Relaxed structures: amorphous Ti0.8La0.2O1.63N0.18 on 4H-SiC

The learned potential PET-MAD made the insulator by melting and quenching. DFT then relaxed each cell, the stacks only partly.

A periodic stack with two interfaces, and hydrogen caps where the channel is cut (C120H24La7N7O68Si120Ti28), relaxed in r2SCAN:
374
Lattice="9.2284 5.328 0 -9.2284 5.328 0 0 0 45.0279" pbc="T T T"
Si -1.54 2.671 0.039
Si -3.045 5.34 0.029
Si 6.21 5.345 0.005
Si 3.079 5.367 0.008
Si 1.556 8.041 0.027
Si 4.633 7.974 0.036
Si -6.128 5.325 0.051
Si -9.164 5.355 0.051
C -3.067 7.137 0.543
C 0.02 1.8 0.624
C 3.079 1.787 0.589
C -4.585 4.444 0.635
C -1.53 4.456 0.649
C 1.541 4.468 0.608
C 4.633 4.46 0.571
C 0.013 7.13 0.614
C 3.081 7.125 0.633
C -1.494 9.785 0.634
C -3.069 1.773 0.655
C -7.656 4.464 0.683
Si 0.007 1.78 2.514
Si 3.075 1.779 2.495
Si -7.685 4.444 2.543
Si -4.608 4.439 2.525
Si -1.536 4.444 2.523
Si 1.537 4.444 2.502
Si 4.617 4.441 2.489
Si -3.075 7.112 2.483
Si 0.001 7.108 2.507
Si 3.076 7.104 2.521
Si 6.151 7.1 2.527
Si -1.529 9.769 2.518
C -1.538 0.888 3.142
C 1.538 0.888 3.142
C -6.152 3.552 3.142
C -3.076 3.552 3.142
C 0 3.552 3.142
C 3.076 3.552 3.142
C 6.152 3.552 3.142
C -4.614 6.216 3.142
C -1.538 6.216 3.142
C 1.538 6.216 3.142
C 4.614 6.216 3.142
C 0 8.88 3.142
Si -1.538 0.888 5.036
Si 1.538 0.888 5.036
Si -6.152 3.552 5.036
Si -3.076 3.552 5.036
Si 0 3.552 5.036
Si 3.076 3.552 5.036
Si 6.152 3.552 5.036
Si -4.614 6.216 5.036
Si -1.538 6.216 5.036
Si 1.538 6.216 5.036
Si 4.614 6.216 5.036
Si 0 8.88 5.036
C -3.076 1.776 5.666
C 0 1.776 5.666
C 3.076 1.776 5.666
C -7.69 4.44 5.666
C -4.614 4.44 5.666
C -1.538 4.44 5.666
C 1.538 4.44 5.666
C 4.614 4.44 5.666
C 7.69 4.44 5.666
C -3.076 7.104 5.666
C 0 7.104 5.666
C 3.076 7.104 5.666
Si -3.076 1.776 7.554
Si 0 1.776 7.554
Si 3.076 1.776 7.554
Si -7.69 4.44 7.554
Si -4.614 4.44 7.554
Si -1.538 4.44 7.554
Si 1.538 4.44 7.554
Si 4.614 4.44 7.554
Si 7.69 4.44 7.554
Si -3.076 7.104 7.554
Si 0 7.104 7.554
Si 3.076 7.104 7.554
C 0 0 8.178
C -4.614 2.664 8.178
C -1.538 2.664 8.178
C 1.538 2.664 8.178
C 4.614 2.664 8.178
C -6.152 5.328 8.178
C -3.076 5.328 8.178
C 0 5.328 8.178
C 3.076 5.328 8.178
C 6.152 5.328 8.178
C -1.538 7.992 8.178
C 1.538 7.992 8.178
Si 0 0 10.071
Si -4.614 2.664 10.071
Si -1.538 2.664 10.071
Si 1.538 2.664 10.071
Si 4.614 2.664 10.071
Si -6.152 5.328 10.071
Si -3.076 5.328 10.071
Si 0 5.328 10.071
Si 3.076 5.328 10.071
Si 6.152 5.328 10.071
Si -1.538 7.992 10.071
Si 1.538 7.992 10.071
C -3.076 1.776 10.702
C 0 1.776 10.702
C 3.076 1.776 10.702
C -7.69 4.44 10.702
C -4.614 4.44 10.702
C -1.538 4.44 10.702
C 1.538 4.44 10.702
C 4.614 4.44 10.702
C 7.69 4.44 10.702
C -3.076 7.104 10.702
C 0 7.104 10.702
C 3.076 7.104 10.702
H -3.076 1.776 11.772
H 0 1.776 11.772
H 3.076 1.776 11.772
H -7.69 4.44 11.772
H -4.614 4.44 11.772
H -1.538 4.44 11.772
H 1.538 4.44 11.772
H 4.614 4.44 11.772
H 7.69 4.44 11.772
H -3.076 7.104 11.772
H 0 7.104 11.772
H 3.076 7.104 11.772
H -3.076 1.776 15.632
H 0 1.776 15.632
H 3.076 1.776 15.632
H -7.69 4.44 15.632
H -4.614 4.44 15.632
H -1.538 4.44 15.632
H 1.538 4.44 15.632
H 4.614 4.44 15.632
H 7.69 4.44 15.632
H -3.076 7.104 15.632
H 0 7.104 15.632
H 3.076 7.104 15.632
C -3.076 1.776 16.702
C 0 1.776 16.702
C 3.076 1.776 16.702
C -7.69 4.44 16.702
C -4.614 4.44 16.702
C -1.538 4.44 16.702
C 1.538 4.44 16.702
C 4.614 4.44 16.702
C 7.69 4.44 16.702
C -3.076 7.104 16.702
C 0 7.104 16.702
C 3.076 7.104 16.702
Si 0 0 17.333
Si -4.614 2.664 17.333
Si -1.538 2.664 17.333
Si 1.538 2.664 17.333
Si 4.614 2.664 17.333
Si -6.152 5.328 17.333
Si -3.076 5.328 17.333
Si 0 5.328 17.333
Si 3.076 5.328 17.333
Si 6.152 5.328 17.333
Si -1.538 7.992 17.333
Si 1.538 7.992 17.333
C 0 0 19.227
C -4.614 2.664 19.227
C -1.538 2.664 19.227
C 1.538 2.664 19.227
C 4.614 2.664 19.227
C -6.152 5.328 19.227
C -3.076 5.328 19.227
C 0 5.328 19.227
C 3.076 5.328 19.227
C 6.152 5.328 19.227
C -1.538 7.992 19.227
C 1.538 7.992 19.227
Si -3.076 1.776 19.85
Si 0 1.776 19.85
Si 3.076 1.776 19.85
Si -7.69 4.44 19.85
Si -4.614 4.44 19.85
Si -1.538 4.44 19.85
Si 1.538 4.44 19.85
Si 4.614 4.44 19.85
Si 7.69 4.44 19.85
Si -3.076 7.104 19.85
Si 0 7.104 19.85
Si 3.076 7.104 19.85
C -3.076 1.776 21.738
C 0 1.776 21.738
C 3.076 1.776 21.738
C -7.69 4.44 21.738
C -4.614 4.44 21.738
C -1.538 4.44 21.738
C 1.538 4.44 21.738
C 4.614 4.44 21.738
C 7.69 4.44 21.738
C -3.076 7.104 21.738
C 0 7.104 21.738
C 3.076 7.104 21.738
Si -1.538 0.888 22.369
Si 1.538 0.888 22.369
Si -6.152 3.552 22.369
Si -3.076 3.552 22.369
Si 0 3.552 22.369
Si 3.076 3.552 22.369
Si 6.152 3.552 22.369
Si -4.614 6.216 22.369
Si -1.538 6.216 22.369
Si 1.538 6.216 22.369
Si 4.614 6.216 22.369
Si 0 8.88 22.369
C -1.538 0.888 24.262
C 1.538 0.888 24.262
C -6.152 3.552 24.262
C -3.076 3.552 24.262
C 0 3.552 24.262
C 3.076 3.552 24.262
C 6.152 3.552 24.262
C -4.614 6.216 24.262
C -1.538 6.216 24.262
C 1.538 6.216 24.262
C 4.614 6.216 24.262
C 0 8.88 24.262
Si -0.007 1.766 24.915
Si 3.072 1.774 24.886
Si -4.617 4.435 24.906
Si -1.542 4.436 24.883
Si 1.537 4.437 24.88
Si 4.61 4.438 24.92
Si -3.075 7.098 24.878
Si 0.001 7.099 24.905
Si 3.074 7.1 24.889
Si 6.149 7.099 24.885
Si -1.538 9.765 24.886
Si 1.533 9.765 24.881
C -3.085 7.076 26.741
C 1.522 9.754 26.75
C -4.633 4.417 26.832
C -1.56 4.417 26.754
C 1.518 4.42 26.751
C -6.174 7.09 26.766
C -0.008 7.08 26.821
C 3.061 7.085 26.772
C 6.134 7.081 26.761
C -1.549 9.742 26.759
C -0.031 1.739 26.851
C 4.592 4.426 26.861
Si 1.521 2.647 27.384
Si -1.589 2.655 27.412
Si -6.189 5.323 27.382
Si -3.078 5.314 27.395
Si -0.028 5.281 27.391
Si 3.019 5.321 27.413
Si 6.166 5.314 27.413
Si -4.62 7.937 27.407
Si 4.603 7.944 27.4
Si -1.567 7.966 27.375
Si 1.536 7.993 27.419
Si -0.014 10.584 27.432
O -1.798 2.755 29.046
O 1.521 2.752 29.024
O -0.052 5.085 29.024
O -2.985 5.338 29.041
O -6.35 5.355 29.028
O 6.374 5.398 29.039
O -4.568 7.714 28.999
O -1.653 8.021 29.012
O 2.757 5.436 29.074
O 4.608 7.733 29.06
N 1.706 8.104 29.136
O 0.027 10.312 29.087
Ti 1.523 4.205 30.083
Ti -7.504 4.565 30.133
Ti 2.994 7.243 30.143
Ti -1.62 9.477 30.205
Ti -1.597 4.431 30.305
Ti -3.502 6.899 30.289
Ti 6.128 7.058 30.332
O -3.136 8.691 31.046
O -1.881 6.026 31.141
O 7.496 5.956 31.179
O 4.592 6.296 31.206
O 0.058 4.161 31.332
O 2.858 8.793 31.307
N -2.652 3.199 31.406
N 2.707 3.654 31.446
O -8.04 5.701 31.54
O -4.587 6.298 31.472
O 2.118 6.402 31.692
N -0.728 9.014 31.848
Ti 3.477 5.047 32.34
Ti -0.38 0.326 32.431
Ti -2.428 8.878 32.818
Ti 1.5 2.922 32.917
La -0.309 6.222 32.937
Ti 2.798 7.847 33.025
N -0.253 2.041 33.223
Ti -1.921 2.909 33.182
O 4.987 4.282 33.27
O 1.824 4.611 33.699
O -2.429 7.363 33.705
O 2.58 1.88 33.752
La -4.62 6.221 33.755
O 3.795 6.483 33.923
O -5.423 3.869 33.975
N -1.877 4.52 33.993
O 7.261 5.013 33.969
O 1.393 7.714 34.005
O -3.1 2.02 34.452
Ti 5.567 5.454 34.688
Ti -4.373 3.111 35.253
O -0.262 6.013 35.505
O 4.261 4.458 35.714
La 2.119 5.811 35.727
Ti -1.62 4.902 35.817
O -3.727 4.633 35.964
O -5.008 6.984 36.152
O 4.133 7.311 36.499
O 6.424 5.544 36.554
O -0.919 3.54 36.813
N 1.958 3.519 37.049
Ti 3.765 3.302 37.106
Ti -4.275 6.037 37.512
O -2.367 5.896 37.586
Ti 7.551 4.908 37.903
Ti 4.965 6.242 37.915
Ti 0.441 3.812 37.996
O -1.326 8.456 38.142
O 3.906 4.935 38.221
O 0.423 5.686 38.285
O -0.099 0.31 38.373
O -5.2 4.718 38.387
Ti -1.093 6.702 38.614
O -4.525 7.526 38.552
O 6.426 5.713 39.056
O 4.41 7.374 39.309
O 0.114 2.831 39.587
Ti -5.022 3.785 39.926
Ti 0.147 1.051 40.037
O -1.409 6.446 40.36
O -4.69 5.4 41.033
O -7.528 6.126 41.007
O -3.49 3.317 41.127
O 4.012 4.119 41.081
O 6.747 4.12 41.083
La -3.807 7.577 41.138
O -1.176 1.08 41.245
O 2.847 8.785 41.163
O 1.341 4.68 41.278
O 0.2 9.268 41.267
La 5.386 6.16 41.363
La -0.933 3.729 41.737
La 0.727 6.897 41.781
Ti -7.535 4.699 42.121
Ti 2.662 3.979 42.276
Ti -1.315 9.817 42.336
Ti -4.42 4.322 42.529
O 4.427 2.725 43.296
O 1.553 2.818 43.344
O -1.426 8.175 43.323
O -4.585 2.646 43.411
O -6.067 5.144 43.408
O -8.996 5.299 43.431
O -3.116 5.272 43.37
O 6.434 5.34 43.399
O -0.157 5.421 43.39
O 3.035 5.433 43.365
O 1.565 8.2 43.433
O -1.605 2.677 43.47
Si 4.591 2.686 44.917
Si 1.539 2.695 44.984
Si -0.017 5.356 45.016
Si -1.501 8.028 44.988

A periodic stack with two interfaces, and hydrogen caps where the channel is cut (C120H24La7N7O68Si120Ti28), relaxed in r2SCAN:
374
Lattice="9.2284 5.328 0 -9.2284 5.328 0 0 0 43.5956" pbc="T T T"
Si -0.012 0.023 0.022
Si -1.524 2.67 0.02
Si 3.108 5.309 0.021
Si 6.17 5.328 0.043
Si 4.625 7.97 0.036
C -6.117 7.084 0.54
C -3.06 1.771 0.641
C 0.015 1.792 0.639
C -4.595 4.428 0.603
C -1.506 4.441 0.609
C 4.639 4.433 0.626
C -3.049 7.096 0.614
C 0.018 7.09 0.569
C 3.087 7.086 0.628
C -1.531 9.764 0.639
C 1.534 9.767 0.599
C 1.584 4.426 0.652
Si -3.074 1.775 2.526
Si 0.003 1.782 2.518
Si -7.691 4.44 2.502
Si -4.61 4.44 2.499
Si -1.532 4.441 2.501
Si 1.546 4.437 2.523
Si 4.618 4.436 2.517
Si -6.143 7.098 2.48
Si -3.072 7.1 2.499
Si 0.001 7.1 2.492
Si 3.076 7.099 2.518
Si -1.539 9.765 2.521
C -1.538 0.888 3.142
C 1.538 0.888 3.142
C -6.152 3.552 3.142
C -3.076 3.552 3.142
C 0 3.552 3.142
C 3.076 3.552 3.142
C 6.152 3.552 3.142
C -4.614 6.216 3.142
C -1.538 6.216 3.142
C 1.538 6.216 3.142
C 4.614 6.216 3.142
C 0 8.88 3.142
Si -1.538 0.888 5.036
Si 1.538 0.888 5.036
Si -6.152 3.552 5.036
Si -3.076 3.552 5.036
Si 0 3.552 5.036
Si 3.076 3.552 5.036
Si 6.152 3.552 5.036
Si -4.614 6.216 5.036
Si -1.538 6.216 5.036
Si 1.538 6.216 5.036
Si 4.614 6.216 5.036
Si 0 8.88 5.036
C -3.076 1.776 5.666
C 0 1.776 5.666
C 3.076 1.776 5.666
C -7.69 4.44 5.666
C -4.614 4.44 5.666
C -1.538 4.44 5.666
C 1.538 4.44 5.666
C 4.614 4.44 5.666
C 7.69 4.44 5.666
C -3.076 7.104 5.666
C 0 7.104 5.666
C 3.076 7.104 5.666
Si -3.076 1.776 7.554
Si 0 1.776 7.554
Si 3.076 1.776 7.554
Si -7.69 4.44 7.554
Si -4.614 4.44 7.554
Si -1.538 4.44 7.554
Si 1.538 4.44 7.554
Si 4.614 4.44 7.554
Si 7.69 4.44 7.554
Si -3.076 7.104 7.554
Si 0 7.104 7.554
Si 3.076 7.104 7.554
C 0 0 8.178
C -4.614 2.664 8.178
C -1.538 2.664 8.178
C 1.538 2.664 8.178
C 4.614 2.664 8.178
C -6.152 5.328 8.178
C -3.076 5.328 8.178
C 0 5.328 8.178
C 3.076 5.328 8.178
C 6.152 5.328 8.178
C -1.538 7.992 8.178
C 1.538 7.992 8.178
Si 0 0 10.071
Si -4.614 2.664 10.071
Si -1.538 2.664 10.071
Si 1.538 2.664 10.071
Si 4.614 2.664 10.071
Si -6.152 5.328 10.071
Si -3.076 5.328 10.071
Si 0 5.328 10.071
Si 3.076 5.328 10.071
Si 6.152 5.328 10.071
Si -1.538 7.992 10.071
Si 1.538 7.992 10.071
C -3.076 1.776 10.702
C 0 1.776 10.702
C 3.076 1.776 10.702
C -7.69 4.44 10.702
C -4.614 4.44 10.702
C -1.538 4.44 10.702
C 1.538 4.44 10.702
C 4.614 4.44 10.702
C 7.69 4.44 10.702
C -3.076 7.104 10.702
C 0 7.104 10.702
C 3.076 7.104 10.702
H -3.076 1.776 11.772
H 0 1.776 11.772
H 3.076 1.776 11.772
H -7.69 4.44 11.772
H -4.614 4.44 11.772
H -1.538 4.44 11.772
H 1.538 4.44 11.772
H 4.614 4.44 11.772
H 7.69 4.44 11.772
H -3.076 7.104 11.772
H 0 7.104 11.772
H 3.076 7.104 11.772
H -3.076 1.776 15.632
H 0 1.776 15.632
H 3.076 1.776 15.632
H -7.69 4.44 15.632
H -4.614 4.44 15.632
H -1.538 4.44 15.632
H 1.538 4.44 15.632
H 4.614 4.44 15.632
H 7.69 4.44 15.632
H -3.076 7.104 15.632
H 0 7.104 15.632
H 3.076 7.104 15.632
C -3.076 1.776 16.702
C 0 1.776 16.702
C 3.076 1.776 16.702
C -7.69 4.44 16.702
C -4.614 4.44 16.702
C -1.538 4.44 16.702
C 1.538 4.44 16.702
C 4.614 4.44 16.702
C 7.69 4.44 16.702
C -3.076 7.104 16.702
C 0 7.104 16.702
C 3.076 7.104 16.702
Si 0 0 17.333
Si -4.614 2.664 17.333
Si -1.538 2.664 17.333
Si 1.538 2.664 17.333
Si 4.614 2.664 17.333
Si -6.152 5.328 17.333
Si -3.076 5.328 17.333
Si 0 5.328 17.333
Si 3.076 5.328 17.333
Si 6.152 5.328 17.333
Si -1.538 7.992 17.333
Si 1.538 7.992 17.333
C 0 0 19.227
C -4.614 2.664 19.227
C -1.538 2.664 19.227
C 1.538 2.664 19.227
C 4.614 2.664 19.227
C -6.152 5.328 19.227
C -3.076 5.328 19.227
C 0 5.328 19.227
C 3.076 5.328 19.227
C 6.152 5.328 19.227
C -1.538 7.992 19.227
C 1.538 7.992 19.227
Si -3.076 1.776 19.85
Si 0 1.776 19.85
Si 3.076 1.776 19.85
Si -7.69 4.44 19.85
Si -4.614 4.44 19.85
Si -1.538 4.44 19.85
Si 1.538 4.44 19.85
Si 4.614 4.44 19.85
Si 7.69 4.44 19.85
Si -3.076 7.104 19.85
Si 0 7.104 19.85
Si 3.076 7.104 19.85
C -3.076 1.776 21.738
C 0 1.776 21.738
C 3.076 1.776 21.738
C -7.69 4.44 21.738
C -4.614 4.44 21.738
C -1.538 4.44 21.738
C 1.538 4.44 21.738
C 4.614 4.44 21.738
C 7.69 4.44 21.738
C -3.076 7.104 21.738
C 0 7.104 21.738
C 3.076 7.104 21.738
Si -1.538 0.888 22.369
Si 1.538 0.888 22.369
Si -6.152 3.552 22.369
Si -3.076 3.552 22.369
Si 0 3.552 22.369
Si 3.076 3.552 22.369
Si 6.152 3.552 22.369
Si -4.614 6.216 22.369
Si -1.538 6.216 22.369
Si 1.538 6.216 22.369
Si 4.614 6.216 22.369
Si 0 8.88 22.369
C -1.538 0.888 24.262
C 1.538 0.888 24.262
C -6.152 3.552 24.262
C -3.076 3.552 24.262
C 0 3.552 24.262
C 3.076 3.552 24.262
C 6.152 3.552 24.262
C -4.614 6.216 24.262
C -1.538 6.216 24.262
C 1.538 6.216 24.262
C 4.614 6.216 24.262
C 0 8.88 24.262
Si -0.004 1.776 24.89
Si -4.621 4.438 24.901
Si -1.534 4.436 24.89
Si 1.532 4.445 24.909
Si 4.606 4.442 24.909
Si 7.686 4.448 24.874
Si -6.146 7.097 24.913
Si -3.079 7.098 24.885
Si -0.004 7.106 24.863
Si 3.073 7.106 24.922
Si 6.15 7.099 24.901
Si 1.528 9.77 24.886
C 7.66 4.466 26.748
C -0.032 7.126 26.729
C -0.015 1.781 26.77
C -4.641 4.435 26.796
C -1.543 4.439 26.782
C 4.578 4.447 26.815
C 1.504 4.457 26.81
C -6.143 7.086 26.833
C -3.085 7.091 26.777
C 6.139 7.096 26.802
C 1.489 9.776 26.766
C 3.049 7.119 26.852
Si -1.561 8.027 27.317
Si -4.614 2.668 27.448
Si -1.544 2.663 27.409
Si 1.532 2.655 27.402
Si -6.202 5.287 27.433
Si -3.089 5.306 27.386
Si 6.123 5.315 27.413
Si 9.19 5.348 27.401
Si -0.039 5.385 27.389
Si -4.602 7.994 27.425
Si 1.471 8.009 27.387
Si 3.029 5.329 27.496
O 1.538 2.625 29
O -3.056 5.128 29.017
O -0.119 5.631 29.047
O 1.198 8.061 29.029
O -1.569 8.161 28.961
O -1.575 2.642 29.071
O -4.472 2.667 29.096
O -6.383 5.018 29.05
O 6.181 5.229 29.104
O 2.979 5.35 29.128
O 9.073 5.393 29.062
O -4.335 8.073 29.056
Ti -3.221 3.789 30.233
Ti 7.757 6.147 30.216
Ti -0.388 7.229 30.232
Ti -3.12 8.721 30.241
Ti 1.848 9.45 30.31
La 0.596 3.835 30.494
La 4.122 6.326 30.823
O -2.231 7.146 30.978
O -2.888 1.904 31.171
O -4.612 4.408 31.207
O 0.19 8.685 31.224
O -0.334 1.823 31.273
O 2.564 8.072 31.314
O 7.261 4.725 31.36
O 4.792 3.899 31.528
O -1.954 4.237 31.683
O -7.527 5.323 31.776
N 0.162 6.256 31.903
O 2.143 2.619 32.099
Ti -2.188 6.29 32.709
Ti 0.958 1.265 32.783
Ti -1.871 2.577 32.761
Ti 3.484 3.582 32.811
Ti 1.21 8.06 32.815
Ti -4.943 4.338 33.024
N 2.686 5.233 32.965
O -3.979 2.86 33.215
O -0.822 0.868 33.343
O -3.902 5.941 33.301
O -0.079 3.37 33.388
Ti 0.587 5.331 33.44
O -2.207 7.901 33.41
Ti -1.563 9.74 33.373
O 2.66 8.934 33.645
O 0.149 9.173 33.892
O -1.15 5.52 34.269
O 1.899 1.158 34.499
N 1.221 6.781 34.594
N -2.175 2.622 34.688
O 3.595 3.477 34.682
O 6.661 4.812 34.742
Ti 2.867 5.507 34.921
O -4.771 4.422 35.231
O 4.342 6.474 35.178
Ti -4.005 2.778 35.315
Ti -0.78 3.582 35.322
O 1.221 4.374 35.334
Ti 1.877 2.59 35.706
La -3.878 7.108 35.754
La 1.814 9.461 35.763
Ti -0.396 6.462 36.047
O -1.598 7.652 36.101
O 0.157 2.303 36.268
O -1.39 4.85 36.658
La 6.874 5.506 36.894
O 3.048 2.342 37.062
O -3.267 2.64 37.06
O 2.891 7.964 37.108
O 5.325 3.72 37.223
O 2.977 5.252 37.22
O -0.044 10.23 37.182
O 0.478 6.912 37.636
O -3.92 5.797 37.677
Ti -2.86 4.346 37.835
Ti 3.776 3.864 38.121
Ti 2.252 6.72 38.169
Ti 0.201 10.297 38.975
N -1.953 4.361 39.404
O 1.758 9.387 39.485
O 0.018 1.361 39.553
O 4.901 4.721 39.645
O 1.343 5.337 39.569
O 2.939 3.128 39.661
N 7.761 4.624 39.719
O -2.898 7.536 39.676
O 3.321 7.085 39.764
O -4.67 4.096 39.884
O 6.235 7.046 39.972
La -0.833 6.283 40.233
La -4.899 6.416 40.201
Ti 4.754 6.239 40.647
Ti -2.818 8.944 40.719
Ti -1.286 1.028 40.779
Ti -3.01 3.723 40.803
Ti 2.925 8.792 40.75
Ti 1.95 4.234 40.867
N -2.978 5.263 41.82
O -6.141 5.095 41.896
O 3.183 5.25 41.925
O 1.706 8.016 41.941
O -4.37 8.092 41.906
O -1.557 8.092 41.932
O -0.187 0.193 42.011
O -1.642 2.627 41.961
O 1.553 2.765 41.955
O 0.283 5.177 41.957
O 6.15 5.355 41.957
O 4.602 7.87 41.966
Si -3.04 5.326 43.528
Si -4.551 7.996 43.541
Si 1.554 2.66 43.586
Si -6.142 5.282 43.55
Si 0.063 5.284 43.58
Si -1.524 7.997 43.585
Si 1.561 7.984 43.576
